Relaxed structures from a DFT study of an adlayer of vtms on Al-terminated θ-CuAl2(001)

They can include metastable forms and reference structures, such as a clean host or a free molecule. Learned potentials proposed many of the starting structures, and made any amorphous part.

A slab (Al80C10Cu30H24Si2), relaxed in rev-vdW-DF2 with the first 60 atoms held:
146
Lattice="13.5152 0 0 0 13.5152 0 0 0 27.5" pbc="T T F"
Al 2.275 0.068 6
Al 5.474 0.428 6
Al 13.447 2.275 6
Al 3.131 2.635 6
Al 7.681 2.771 6
Al 10.88 3.131 6
Al 5.338 4.978 6
Al 8.537 5.338 6
Al 13.087 5.474 6
Al 2.771 5.834 6
Al 10.744 7.681 6
Al 0.428 8.041 6
Al 4.978 8.177 6
Al 8.177 8.537 6
Al 2.635 10.384 6
Al 5.834 10.744 6
Al 10.384 10.88 6
Al 0.068 11.24 6
Al 8.041 13.087 6
Al 11.24 13.447 6
Cu 0 0 7.218
Cu 9.461 1.352 7.218
Cu 5.406 2.703 7.218
Cu 1.352 4.055 7.218
Cu 10.812 5.406 7.218
Cu 6.758 6.758 7.218
Cu 2.703 8.109 7.218
Cu 12.164 9.461 7.218
Cu 8.109 10.812 7.218
Cu 4.055 12.164 7.218
Al 3.987 0.924 8.435
Al 7.186 1.284 8.435
Al 11.736 1.419 8.435
Al 1.419 1.779 8.435
Al 9.393 3.627 8.435
Al 12.591 3.987 8.435
Al 3.627 4.122 8.435
Al 6.826 4.482 8.435
Al 1.284 6.33 8.435
Al 4.482 6.69 8.435
Al 9.033 6.826 8.435
Al 12.232 7.186 8.435
Al 6.69 9.033 8.435
Al 9.889 9.393 8.435
Al 0.924 9.529 8.435
Al 4.122 9.889 8.435
Al 12.096 11.736 8.435
Al 1.779 12.096 8.435
Al 6.33 12.232 8.435
Al 9.529 12.591 8.435
Cu 0 0 9.653
Cu 9.461 1.352 9.653
Cu 5.406 2.703 9.653
Cu 1.352 4.055 9.653
Cu 10.812 5.406 9.653
Cu 6.758 6.758 9.653
Cu 2.703 8.109 9.653
Cu 12.164 9.461 9.653
Cu 8.109 10.812 9.653
Cu 4.055 12.164 9.653
Al 2.262 0.013 10.822
Al 5.49 0.408 10.79
Al 3.115 2.575 10.794
Al 7.686 2.792 10.811
Al 5.323 4.981 10.802
Al 8.527 5.33 10.804
Al 13.088 5.482 10.81
Al 2.796 5.818 10.798
Al 10.719 7.697 10.798
Al 0.427 8.033 10.81
Al 4.989 8.185 10.804
Al 8.192 8.534 10.802
Al 5.829 10.723 10.811
Al 10.4 10.94 10.794
Al 8.025 13.107 10.79
Al 11.253 13.502 10.822
Al 13.392 2.289 10.863
Al 10.916 3.135 10.892
Al 2.6 10.38 10.892
Al 0.123 11.226 10.863
Cu 0 0 12.114
Cu 9.473 1.396 12.134
Cu 5.401 2.699 12.114
Cu 1.347 4.039 12.127
Cu 10.801 5.42 12.109
Cu 6.758 6.758 12.107
Cu 2.714 8.095 12.108
Cu 12.168 9.476 12.127
Cu 8.114 10.817 12.114
Cu 4.042 12.119 12.134
Al 1.536 1.764 13.021
Al 9.246 3.697 13.043
Al 4.269 9.818 13.043
Al 11.979 11.751 13.021
Al 4.037 0.906 13.085
Al 7.166 1.242 13.075
Al 3.642 4.162 13.085
Al 6.777 4.504 13.124
Al 1.254 6.336 13.065
Al 4.481 6.647 13.088
Al 9.034 6.868 13.088
Al 12.261 7.178 13.065
Al 6.738 9.011 13.124
Al 9.873 9.353 13.085
Al 6.349 12.273 13.075
Al 9.478 12.609 13.085
Al 12.645 4.173 13.222
Al 0.869 9.34 13.222
Al 11.577 0.98 13.407
Al 1.939 12.534 13.407
C 12.187 3.389 15.018
C 1.328 10.125 15.018
C 12.118 1.842 15.137
C 1.398 11.671 15.137
H 13.15 1.446 15.252
H 11.205 3.843 15.261
H 2.309 9.67 15.262
H 0.366 12.068 15.253
H 8.869 1.049 15.715
H 4.648 12.463 15.714
H 12.899 3.806 15.756
H 0.614 9.709 15.756
H 10.98 12.356 16.149
H 2.538 1.156 16.152
H 9.141 2.719 16.264
H 4.376 10.791 16.26
C 9.332 1.661 16.507
C 4.185 11.849 16.505
Si 11.174 1.291 16.678
Si 2.344 12.22 16.678
C 2.122 0.554 16.977
C 11.396 12.956 16.974
H 1.059 0.82 17.083
H 12.46 12.69 17.078
H 8.806 1.44 17.45
H 4.712 12.069 17.447
H 2.634 0.859 17.904
H 10.885 12.65 17.901
H 11.661 3.308 18.086
H 1.857 10.201 18.084
C 11.822 2.224 18.184
C 1.697 11.285 18.183
H 12.901 2.059 18.331
H 0.618 11.45 18.332
H 11.305 1.891 19.098
H 2.215 11.616 19.097

A slab (Al80C10Cu30H24Si2), relaxed in rev-vdW-DF2 with the first 60 atoms held:
146
Lattice="13.5152 0 0 0 13.5152 0 0 0 27.5" pbc="T T F"
Al 2.275 0.068 6
Al 5.474 0.428 6
Al 13.447 2.275 6
Al 3.131 2.635 6
Al 7.681 2.771 6
Al 10.88 3.131 6
Al 5.338 4.978 6
Al 8.537 5.338 6
Al 13.087 5.474 6
Al 2.771 5.834 6
Al 10.744 7.681 6
Al 0.428 8.041 6
Al 4.978 8.177 6
Al 8.177 8.537 6
Al 2.635 10.384 6
Al 5.834 10.744 6
Al 10.384 10.88 6
Al 0.068 11.24 6
Al 8.041 13.087 6
Al 11.24 13.447 6
Cu 0 0 7.218
Cu 9.461 1.352 7.218
Cu 5.406 2.703 7.218
Cu 1.352 4.055 7.218
Cu 10.812 5.406 7.218
Cu 6.758 6.758 7.218
Cu 2.703 8.109 7.218
Cu 12.164 9.461 7.218
Cu 8.109 10.812 7.218
Cu 4.055 12.164 7.218
Al 3.987 0.924 8.435
Al 7.186 1.284 8.435
Al 11.736 1.419 8.435
Al 1.419 1.779 8.435
Al 9.393 3.627 8.435
Al 12.591 3.987 8.435
Al 3.627 4.122 8.435
Al 6.826 4.482 8.435
Al 1.284 6.33 8.435
Al 4.482 6.69 8.435
Al 9.033 6.826 8.435
Al 12.232 7.186 8.435
Al 6.69 9.033 8.435
Al 9.889 9.393 8.435
Al 0.924 9.529 8.435
Al 4.122 9.889 8.435
Al 12.096 11.736 8.435
Al 1.779 12.096 8.435
Al 6.33 12.232 8.435
Al 9.529 12.591 8.435
Cu 0 0 9.653
Cu 9.461 1.352 9.653
Cu 5.406 2.703 9.653
Cu 1.352 4.055 9.653
Cu 10.812 5.406 9.653
Cu 6.758 6.758 9.653
Cu 2.703 8.109 9.653
Cu 12.164 9.461 9.653
Cu 8.109 10.812 9.653
Cu 4.055 12.164 9.653
Al 2.293 0.108 10.808
Al 5.503 0.421 10.789
Al 3.143 2.661 10.806
Al 7.688 2.79 10.79
Al 8.531 5.322 10.803
Al 13.078 5.439 10.818
Al 10.715 7.687 10.793
Al 0.406 8.002 10.793
Al 4.965 8.141 10.823
Al 8.189 8.527 10.804
Al 2.603 10.391 10.795
Al 5.824 10.705 10.819
Al 10.393 10.918 10.824
Al 0.084 11.243 10.808
Al 8.027 13.095 10.802
Al 11.25 13.469 10.815
Al 13.414 2.297 10.878
Al 10.93 3.11 10.877
Al 5.293 4.99 10.875
Al 2.82 5.823 10.859
Cu 0.019 0.026 12.132
Cu 9.465 1.359 12.096
Cu 5.415 2.714 12.097
Cu 1.365 4.072 12.117
Cu 10.819 5.38 12.129
Cu 6.727 6.743 12.129
Cu 2.699 8.106 12.107
Cu 12.152 9.482 12.125
Cu 8.111 10.82 12.137
Cu 4.064 12.161 12.125
Al 1.541 1.747 13.037
Al 1.192 6.393 13.013
Al 4.03 0.913 13.094
Al 7.203 1.31 13.104
Al 9.321 3.638 13.055
Al 6.893 4.464 13.06
Al 9.023 6.827 13.085
Al 12.207 7.221 13.081
Al 6.664 9.052 13.068
Al 9.854 9.306 13.078
Al 0.923 9.556 13.092
Al 4.149 9.889 13.058
Al 12.064 11.764 13.08
Al 1.774 12.038 13.085
Al 6.366 12.337 13.072
Al 9.561 12.596 13.078
Al 11.659 1.192 13.255
Al 3.534 3.812 13.298
Al 12.729 4.404 13.387
Al 4.595 7.061 13.374
C 11.775 2.119 15.037
C 12.689 3.371 15.11
C 4.002 4.659 15.059
C 4.019 6.21 15.106
H 0.233 3.038 15.179
H 2.97 6.576 15.179
H 10.728 2.385 15.285
H 5.001 4.249 15.309
H 7.196 7.186 15.748
H 12.078 1.367 15.79
H 3.316 4.254 15.828
H 10.694 6.015 15.784
H 0.22 6.438 16.098
H 4.982 9.311 16.089
H 9.895 4.555 16.41
H 6.989 5.532 16.368
C 10.721 5.263 16.591
C 6.739 6.59 16.556
Si 12.391 4.391 16.672
Si 4.876 6.865 16.66
H 1.24 5.19 16.853
C 0.248 5.669 16.886
C 4.516 8.703 16.881
H 3.432 8.9 16.86
H 10.505 5.784 17.537
H 7.23 6.88 17.499
H 4.902 9.063 17.848
H 0.157 6.181 17.858
H 11.597 2.505 18.125
H 4.416 4.868 18.113
H 13.359 2.706 18.249
C 12.405 3.25 18.174
C 4.225 5.95 18.175
H 3.14 6.095 18.293
H 12.274 3.826 19.103
H 4.714 6.323 19.089

A slab (Al80C15Cu30H36Si3), relaxed in rev-vdW-DF2 with the first 60 atoms held:
164
Lattice="13.5152 0 0 0 13.5152 0 0 0 27.5" pbc="T T F"
Al 2.275 0.068 6
Al 5.474 0.428 6
Al 13.447 2.275 6
Al 3.131 2.635 6
Al 7.681 2.771 6
Al 10.88 3.131 6
Al 5.338 4.978 6
Al 8.537 5.338 6
Al 13.087 5.474 6
Al 2.771 5.834 6
Al 10.744 7.681 6
Al 0.428 8.041 6
Al 4.978 8.177 6
Al 8.177 8.537 6
Al 2.635 10.384 6
Al 5.834 10.744 6
Al 10.384 10.88 6
Al 0.068 11.24 6
Al 8.041 13.087 6
Al 11.24 13.447 6
Cu 0 0 7.218
Cu 9.461 1.352 7.218
Cu 5.406 2.703 7.218
Cu 1.352 4.055 7.218
Cu 10.812 5.406 7.218
Cu 6.758 6.758 7.218
Cu 2.703 8.109 7.218
Cu 12.164 9.461 7.218
Cu 8.109 10.812 7.218
Cu 4.055 12.164 7.218
Al 3.987 0.924 8.435
Al 7.186 1.284 8.435
Al 11.736 1.419 8.435
Al 1.419 1.779 8.435
Al 9.393 3.627 8.435
Al 12.591 3.987 8.435
Al 3.627 4.122 8.435
Al 6.826 4.482 8.435
Al 1.284 6.33 8.435
Al 4.482 6.69 8.435
Al 9.033 6.826 8.435
Al 12.232 7.186 8.435
Al 6.69 9.033 8.435
Al 9.889 9.393 8.435
Al 0.924 9.529 8.435
Al 4.122 9.889 8.435
Al 12.096 11.736 8.435
Al 1.779 12.096 8.435
Al 6.33 12.232 8.435
Al 9.529 12.591 8.435
Cu 0 0 9.653
Cu 9.461 1.352 9.653
Cu 5.406 2.703 9.653
Cu 1.352 4.055 9.653
Cu 10.812 5.406 9.653
Cu 6.758 6.758 9.653
Cu 2.703 8.109 9.653
Cu 12.164 9.461 9.653
Cu 8.109 10.812 9.653
Cu 4.055 12.164 9.653
Al 2.268 0.053 10.811
Al 5.497 0.41 10.787
Al 13.394 2.308 10.846
Al 3.128 2.614 10.785
Al 7.688 2.788 10.796
Al 8.535 5.325 10.81
Al 13.085 5.477 10.808
Al 2.828 5.816 10.84
Al 10.726 7.697 10.793
Al 0.426 8.045 10.797
Al 4.975 8.129 10.824
Al 8.197 8.525 10.792
Al 5.825 10.699 10.808
Al 10.397 10.93 10.814
Al 8.024 13.1 10.793
Al 11.245 13.488 10.812
Al 10.917 3.125 10.878
Al 5.301 4.981 10.874
Al 2.583 10.39 10.872
Al 0.113 11.249 10.885
Cu 13.511 0.045 12.116
Cu 9.458 1.378 12.095
Cu 5.412 2.701 12.096
Cu 1.348 4.081 12.104
Cu 10.826 5.399 12.133
Cu 6.737 6.73 12.127
Cu 2.734 8.095 12.1
Cu 12.176 9.514 12.137
Cu 8.116 10.823 12.123
Cu 4.039 12.143 12.138
Al 1.52 1.795 13.003
Al 1.206 6.39 13.004
Al 4.257 9.871 13.018
Al 11.972 11.804 13.043
Al 4.019 0.933 13.069
Al 7.189 1.283 13.098
Al 9.329 3.653 13.064
Al 6.896 4.451 13.061
Al 9.037 6.859 13.074
Al 12.216 7.234 13.077
Al 6.76 9.021 13.1
Al 9.87 9.337 13.082
Al 6.358 12.31 13.073
Al 9.482 12.634 13.107
Al 3.562 3.942 13.195
Al 0.876 9.309 13.238
Al 11.621 1.147 13.295
Al 12.716 4.373 13.368
Al 4.65 7.129 13.43
Al 1.906 12.522 13.369
C 3.984 4.701 15.008
C 1.379 10.121 15.011
C 11.752 2.112 15.058
C 12.678 3.357 15.104
C 4.086 6.245 15.147
C 1.333 11.669 15.094
H 0.219 3.014 15.175
H 2.407 9.752 15.205
H 0.269 11.994 15.154
H 10.708 2.392 15.303
H 4.946 4.221 15.281
H 3.063 6.663 15.271
H 3.239 4.293 15.719
H 10.733 6.053 15.733
H 12.048 1.376 15.83
H 7.351 6.855 15.773
H 0.746 9.663 15.796
H 4.401 13.041 15.793
H 0.275 6.421 16.038
H 1.967 1.291 16.089
H 5.367 9.16 16.217
H 4.396 11.32 16.241
H 6.995 5.202 16.323
H 9.908 4.62 16.386
C 4.026 12.314 16.533
C 10.748 5.315 16.552
C 6.85 6.268 16.561
Si 12.401 4.412 16.65
Si 5.027 6.728 16.711
Si 2.145 12.367 16.652
H 1.265 5.171 16.832
C 0.282 5.669 16.844
C 1.609 0.643 16.906
H 0.512 0.731 16.952
C 4.886 8.58 17.021
H 3.831 8.893 17.077
H 10.545 5.856 17.49
H 7.38 6.466 17.507
H 4.482 12.565 17.504
H 2.017 1.042 17.849
H 0.191 6.205 17.803
H 5.368 8.862 17.971
H 11.595 2.551 18.132
H 4.361 4.723 18.071
H 1.926 10.309 18.077
C 1.597 11.357 18.148
C 12.387 3.313 18.183
C 4.294 5.816 18.191
H 0.5 11.357 18.246
H 13.349 2.793 18.308
H 3.232 6.074 18.327
H 12.21 3.918 19.086
H 4.827 6.084 19.116
H 2.016 11.776 19.077

A slab (Al80C15Cu30H36Si3), relaxed in rev-vdW-DF2 with the first 60 atoms held:
164
Lattice="13.5152 0 0 0 13.5152 0 0 0 27.5" pbc="T T F"
Al 2.275 0.068 6
Al 5.474 0.428 6
Al 13.447 2.275 6
Al 3.131 2.635 6
Al 7.681 2.771 6
Al 10.88 3.131 6
Al 5.338 4.978 6
Al 8.537 5.338 6
Al 13.087 5.474 6
Al 2.771 5.834 6
Al 10.744 7.681 6
Al 0.428 8.041 6
Al 4.978 8.177 6
Al 8.177 8.537 6
Al 2.635 10.384 6
Al 5.834 10.744 6
Al 10.384 10.88 6
Al 0.068 11.24 6
Al 8.041 13.087 6
Al 11.24 13.447 6
Cu 0 0 7.218
Cu 9.461 1.352 7.218
Cu 5.406 2.703 7.218
Cu 1.352 4.055 7.218
Cu 10.812 5.406 7.218
Cu 6.758 6.758 7.218
Cu 2.703 8.109 7.218
Cu 12.164 9.461 7.218
Cu 8.109 10.812 7.218
Cu 4.055 12.164 7.218
Al 3.987 0.924 8.435
Al 7.186 1.284 8.435
Al 11.736 1.419 8.435
Al 1.419 1.779 8.435
Al 9.393 3.627 8.435
Al 12.591 3.987 8.435
Al 3.627 4.122 8.435
Al 6.826 4.482 8.435
Al 1.284 6.33 8.435
Al 4.482 6.69 8.435
Al 9.033 6.826 8.435
Al 12.232 7.186 8.435
Al 6.69 9.033 8.435
Al 9.889 9.393 8.435
Al 0.924 9.529 8.435
Al 4.122 9.889 8.435
Al 12.096 11.736 8.435
Al 1.779 12.096 8.435
Al 6.33 12.232 8.435
Al 9.529 12.591 8.435
Cu 0 0 9.653
Cu 9.461 1.352 9.653
Cu 5.406 2.703 9.653
Cu 1.352 4.055 9.653
Cu 10.812 5.406 9.653
Cu 6.758 6.758 9.653
Cu 2.703 8.109 9.653
Cu 12.164 9.461 9.653
Cu 8.109 10.812 9.653
Cu 4.055 12.164 9.653
Al 2.268 0.054 10.811
Al 5.497 0.41 10.787
Al 13.393 2.308 10.845
Al 3.127 2.614 10.785
Al 7.688 2.788 10.796
Al 8.534 5.326 10.811
Al 13.084 5.477 10.809
Al 2.827 5.816 10.841
Al 10.726 7.697 10.793
Al 0.425 8.046 10.799
Al 4.974 8.128 10.826
Al 8.196 8.525 10.793
Al 5.825 10.699 10.808
Al 10.397 10.93 10.814
Al 8.024 13.1 10.793
Al 11.244 13.488 10.812
Al 10.916 3.126 10.878
Al 5.301 4.981 10.874
Al 2.582 10.391 10.871
Al 0.112 11.25 10.885
Cu 13.51 0.047 12.116
Cu 9.457 1.378 12.094
Cu 5.412 2.702 12.096
Cu 1.347 4.082 12.104
Cu 10.825 5.399 12.133
Cu 6.734 6.73 12.129
Cu 2.733 8.096 12.1
Cu 12.176 9.514 12.137
Cu 8.116 10.823 12.124
Cu 4.039 12.144 12.138
Al 1.519 1.797 13.002
Al 1.203 6.393 13.004
Al 4.255 9.873 13.018
Al 11.971 11.806 13.042
Al 4.021 0.935 13.069
Al 7.189 1.284 13.099
Al 9.328 3.653 13.064
Al 6.894 4.452 13.064
Al 9.036 6.859 13.076
Al 12.213 7.236 13.078
Al 6.759 9.022 13.101
Al 9.869 9.336 13.082
Al 6.358 12.311 13.074
Al 9.481 12.635 13.108
Al 3.562 3.944 13.193
Al 0.878 9.32 13.235
Al 11.62 1.148 13.295
Al 12.715 4.375 13.37
Al 4.648 7.132 13.434
Al 1.908 12.531 13.371
C 3.983 4.702 15.006
C 1.378 10.134 15.01
C 11.748 2.114 15.057
C 12.676 3.357 15.106
C 4.074 6.245 15.147
C 1.329 11.681 15.094
H 0.266 12.005 15.147
H 0.216 3.013 15.176
H 2.406 9.766 15.208
H 10.704 2.396 15.3
H 4.947 4.227 15.278
H 3.047 6.657 15.258
H 3.24 4.287 15.716
H 10.713 6.034 15.736
H 12.04 1.377 15.831
H 7.325 6.873 15.803
H 0.743 9.674 15.793
H 4.4 13.035 15.812
H 0.255 6.432 16.033
H 1.994 1.307 16.072
H 5.313 9.169 16.226
H 4.377 11.316 16.268
H 9.903 4.603 16.409
H 6.975 5.221 16.36
C 10.74 5.303 16.562
C 6.822 6.288 16.59
C 4.013 12.315 16.552
Si 12.399 4.412 16.652
Si 4.994 6.736 16.722
Si 2.132 12.384 16.654
H 1.259 5.186 16.818
C 0.272 5.678 16.837
C 1.613 0.668 16.887
H 0.517 0.771 16.914
C 4.832 8.586 17.028
H 3.774 8.889 17.076
H 10.542 5.852 17.497
H 7.341 6.496 17.54
H 4.463 12.565 17.527
H 2.01 1.068 17.835
H 0.185 6.212 17.798
H 5.305 8.875 17.98
H 11.621 2.543 18.141
H 4.323 4.727 18.074
H 1.873 10.343 18.096
C 12.403 3.316 18.187
C 4.251 5.819 18.194
H 0.458 11.41 18.238
C 1.556 11.395 18.154
H 13.372 2.81 18.311
H 3.187 6.073 18.321
H 12.221 3.921 19.09
H 4.774 6.088 19.124
H 1.97 11.818 19.083

A slab (Al80C15Cu30H36Si3), relaxed in rev-vdW-DF2 with the first 60 atoms held:
164
Lattice="13.5152 0 0 0 13.5152 0 0 0 27.5" pbc="T T F"
Al 2.275 0.068 6
Al 5.474 0.428 6
Al 13.447 2.275 6
Al 3.131 2.635 6
Al 7.681 2.771 6
Al 10.88 3.131 6
Al 5.338 4.978 6
Al 8.537 5.338 6
Al 13.087 5.474 6
Al 2.771 5.834 6
Al 10.744 7.681 6
Al 0.428 8.041 6
Al 4.978 8.177 6
Al 8.177 8.537 6
Al 2.635 10.384 6
Al 5.834 10.744 6
Al 10.384 10.88 6
Al 0.068 11.24 6
Al 8.041 13.087 6
Al 11.24 13.447 6
Cu 0 0 7.218
Cu 9.461 1.352 7.218
Cu 5.406 2.703 7.218
Cu 1.352 4.055 7.218
Cu 10.812 5.406 7.218
Cu 6.758 6.758 7.218
Cu 2.703 8.109 7.218
Cu 12.164 9.461 7.218
Cu 8.109 10.812 7.218
Cu 4.055 12.164 7.218
Al 3.987 0.924 8.435
Al 7.186 1.284 8.435
Al 11.736 1.419 8.435
Al 1.419 1.779 8.435
Al 9.393 3.627 8.435
Al 12.591 3.987 8.435
Al 3.627 4.122 8.435
Al 6.826 4.482 8.435
Al 1.284 6.33 8.435
Al 4.482 6.69 8.435
Al 9.033 6.826 8.435
Al 12.232 7.186 8.435
Al 6.69 9.033 8.435
Al 9.889 9.393 8.435
Al 0.924 9.529 8.435
Al 4.122 9.889 8.435
Al 12.096 11.736 8.435
Al 1.779 12.096 8.435
Al 6.33 12.232 8.435
Al 9.529 12.591 8.435
Cu 0 0 9.653
Cu 9.461 1.352 9.653
Cu 5.406 2.703 9.653
Cu 1.352 4.055 9.653
Cu 10.812 5.406 9.653
Cu 6.758 6.758 9.653
Cu 2.703 8.109 9.653
Cu 12.164 9.461 9.653
Cu 8.109 10.812 9.653
Cu 4.055 12.164 9.653
Al 2.268 0.054 10.811
Al 5.497 0.41 10.787
Al 13.394 2.308 10.846
Al 3.128 2.614 10.786
Al 7.688 2.788 10.796
Al 8.535 5.325 10.81
Al 13.085 5.477 10.809
Al 2.828 5.816 10.84
Al 10.726 7.697 10.793
Al 0.426 8.045 10.798
Al 4.975 8.129 10.824
Al 8.197 8.525 10.792
Al 5.825 10.699 10.808
Al 10.397 10.93 10.814
Al 8.024 13.1 10.792
Al 11.245 13.488 10.812
Al 10.917 3.125 10.878
Al 5.301 4.981 10.874
Al 2.582 10.391 10.872
Al 0.113 11.249 10.886
Cu 13.51 0.045 12.116
Cu 9.457 1.378 12.094
Cu 5.413 2.701 12.096
Cu 1.349 4.081 12.105
Cu 10.827 5.399 12.133
Cu 6.736 6.73 12.127
Cu 2.734 8.095 12.099
Cu 12.176 9.514 12.137
Cu 8.116 10.823 12.123
Cu 4.039 12.143 12.138
Al 1.519 1.795 13.003
Al 1.206 6.39 13.005
Al 4.256 9.871 13.018
Al 11.972 11.804 13.043
Al 4.02 0.933 13.069
Al 7.189 1.284 13.098
Al 9.329 3.653 13.064
Al 6.896 4.452 13.061
Al 9.037 6.859 13.074
Al 12.216 7.234 13.076
Al 6.759 9.021 13.099
Al 9.869 9.336 13.082
Al 6.358 12.311 13.074
Al 9.482 12.634 13.107
Al 3.562 3.941 13.196
Al 0.876 9.31 13.238
Al 11.619 1.145 13.296
Al 12.716 4.371 13.366
Al 4.649 7.129 13.428
Al 1.906 12.523 13.369
C 3.993 4.701 15.007
C 1.379 10.123 15.011
C 11.746 2.112 15.057
C 12.676 3.354 15.103
C 4.087 6.245 15.146
C 1.332 11.671 15.093
H 0.215 3.009 15.174
H 2.408 9.755 15.205
H 0.268 11.994 15.151
H 10.702 2.396 15.299
H 4.958 4.225 15.274
H 3.062 6.658 15.269
H 3.254 4.288 15.723
H 10.766 6.083 15.729
H 12.038 1.377 15.831
H 7.347 6.908 15.767
H 0.747 9.664 15.796
H 4.394 13.051 15.794
H 0.315 6.394 16.041
H 1.958 1.294 16.087
H 5.325 9.173 16.215
H 4.395 11.331 16.247
H 7.017 5.245 16.304
H 9.916 4.658 16.367
C 10.765 5.339 16.544
C 4.021 12.325 16.536
Si 12.403 4.412 16.649
C 6.857 6.307 16.551
Si 5.027 6.737 16.709
Si 2.14 12.371 16.652
H 1.277 5.131 16.848
C 0.302 5.646 16.85
C 1.597 0.645 16.903
H 0.5 0.73 16.944
C 4.856 8.586 17.021
H 3.795 8.881 17.08
H 10.562 5.877 17.484
H 7.385 6.505 17.498
H 4.475 12.58 17.507
H 2 1.047 17.847
H 0.214 6.188 17.805
H 5.335 8.876 17.969
H 11.556 2.564 18.125
H 4.404 4.717 18.067
H 1.924 10.315 18.079
C 1.592 11.361 18.148
C 12.362 3.312 18.18
C 4.315 5.808 18.188
H 0.494 11.359 18.243
H 13.313 2.773 18.31
H 3.249 6.045 18.329
H 12.193 3.919 19.084
H 4.846 6.085 19.113
H 2.008 11.783 19.077

A slab (Al80C15Cu30H36Si3), relaxed in rev-vdW-DF2 with the first 60 atoms held:
164
Lattice="13.5152 0 0 0 13.5152 0 0 0 27.5" pbc="T T F"
Al 2.275 0.068 6
Al 5.474 0.428 6
Al 13.447 2.275 6
Al 3.131 2.635 6
Al 7.681 2.771 6
Al 10.88 3.131 6
Al 5.338 4.978 6
Al 8.537 5.338 6
Al 13.087 5.474 6
Al 2.771 5.834 6
Al 10.744 7.681 6
Al 0.428 8.041 6
Al 4.978 8.177 6
Al 8.177 8.537 6
Al 2.635 10.384 6
Al 5.834 10.744 6
Al 10.384 10.88 6
Al 0.068 11.24 6
Al 8.041 13.087 6
Al 11.24 13.447 6
Cu 0 0 7.218
Cu 9.461 1.352 7.218
Cu 5.406 2.703 7.218
Cu 1.352 4.055 7.218
Cu 10.812 5.406 7.218
Cu 6.758 6.758 7.218
Cu 2.703 8.109 7.218
Cu 12.164 9.461 7.218
Cu 8.109 10.812 7.218
Cu 4.055 12.164 7.218
Al 3.987 0.924 8.435
Al 7.186 1.284 8.435
Al 11.736 1.419 8.435
Al 1.419 1.779 8.435
Al 9.393 3.627 8.435
Al 12.591 3.987 8.435
Al 3.627 4.122 8.435
Al 6.826 4.482 8.435
Al 1.284 6.33 8.435
Al 4.482 6.69 8.435
Al 9.033 6.826 8.435
Al 12.232 7.186 8.435
Al 6.69 9.033 8.435
Al 9.889 9.393 8.435
Al 0.924 9.529 8.435
Al 4.122 9.889 8.435
Al 12.096 11.736 8.435
Al 1.779 12.096 8.435
Al 6.33 12.232 8.435
Al 9.529 12.591 8.435
Cu 0 0 9.653
Cu 9.461 1.352 9.653
Cu 5.406 2.703 9.653
Cu 1.352 4.055 9.653
Cu 10.812 5.406 9.653
Cu 6.758 6.758 9.653
Cu 2.703 8.109 9.653
Cu 12.164 9.461 9.653
Cu 8.109 10.812 9.653
Cu 4.055 12.164 9.653
Al 2.277 0.076 10.811
Al 3.125 2.615 10.794
Al 7.681 2.79 10.788
Al 5.309 4.995 10.782
Al 8.542 5.356 10.821
Al 13.08 5.439 10.816
Al 2.784 5.824 10.794
Al 0.42 7.992 10.809
Al 4.983 8.218 10.803
Al 2.619 10.394 10.792
Al 5.838 10.785 10.82
Al 10.392 10.881 10.79
Al 0.092 11.225 10.788
Al 7.982 13.101 10.845
Al 11.241 13.447 10.808
Al 5.511 0.424 10.878
Al 13.404 2.282 10.879
Al 10.927 3.105 10.862
Al 10.704 7.677 10.885
Al 8.229 8.52 10.869
Cu 13.499 0.004 12.134
Cu 9.451 1.319 12.11
Cu 5.396 2.704 12.096
Cu 1.361 4.028 12.088
Cu 6.764 6.769 12.117
Cu 2.698 8.095 12.124
Cu 12.167 9.411 12.114
Cu 8.083 10.805 12.102
Cu 4.074 12.189 12.127
Cu 10.802 5.382 12.15
Al 9.274 3.611 13.007
Al 12.365 7.114 13.043
Al 6.556 9.043 13.014
Al 9.603 12.514 13
Al 3.918 0.951 13.065
Al 1.486 1.749 13.056
Al 3.623 4.128 13.094
Al 6.772 4.481 13.076
Al 1.328 6.281 13.112
Al 4.463 6.618 13.08
Al 0.939 9.574 13.085
Al 4.059 9.896 13.095
Al 12.114 11.672 13.074
Al 1.773 12.054 13.075
Al 7.244 1.488 13.223
Al 12.687 4.175 13.242
Al 9.928 9.568 13.197
Al 11.588 0.969 13.384
Al 8.896 6.388 13.411
Al 6.174 11.805 13.402
C 6.801 0.699 15.021
C 12.603 3.21 15.011
C 9.757 8.735 15.019
C 11.636 2.002 15.101
C 8.933 7.421 15.138
C 6.76 12.666 15.122
H 10.591 2.378 15.162
H 0.132 2.884 15.198
H 7.855 7.68 15.22
H 7.801 12.282 15.205
H 5.815 1.134 15.28
H 10.806 8.564 15.325
H 9.365 9.512 15.705
H 7.511 1.123 15.759
H 12.385 3.95 15.802
H 3.55 11.837 15.768
H 0.072 12.868 15.826
H 11.682 5.997 15.939
H 9.025 4.085 16.071
H 5.672 9.624 16.119
H 10.539 12.464 16.089
H 3.821 13.483 16.385
H 0.871 0.799 16.483
C 0.032 0.1 16.636
H 7.486 4.816 16.574
C 4.029 12.417 16.575
Si 11.886 0.99 16.677
Si 9.353 6.494 16.731
Si 5.879 12.065 16.682
H 9.51 0.212 16.808
C 8.566 4.779 16.794
C 11.225 6.326 16.887
H 7.234 9.973 16.898
C 6.159 10.214 16.911
C 10.498 13.241 16.869
H 11.695 7.282 17.166
H 3.526 12.148 17.518
H 0.215 13.086 17.585
H 11.489 5.588 17.661
H 8.688 4.343 17.799
H 10.561 12.738 17.848
H 5.755 9.874 17.879
H 6.448 0.539 18.105
H 12.653 2.893 18.124
C 11.844 2.148 18.166
H 10.886 2.693 18.211
H 7.622 7.546 18.206
C 8.72 7.476 18.212
H 9.121 8.502 18.215
C 6.574 12.964 18.187
H 7.648 12.758 18.312
H 11.955 1.585 19.105
H 6.061 12.637 19.105
H 9.022 6.997 19.157
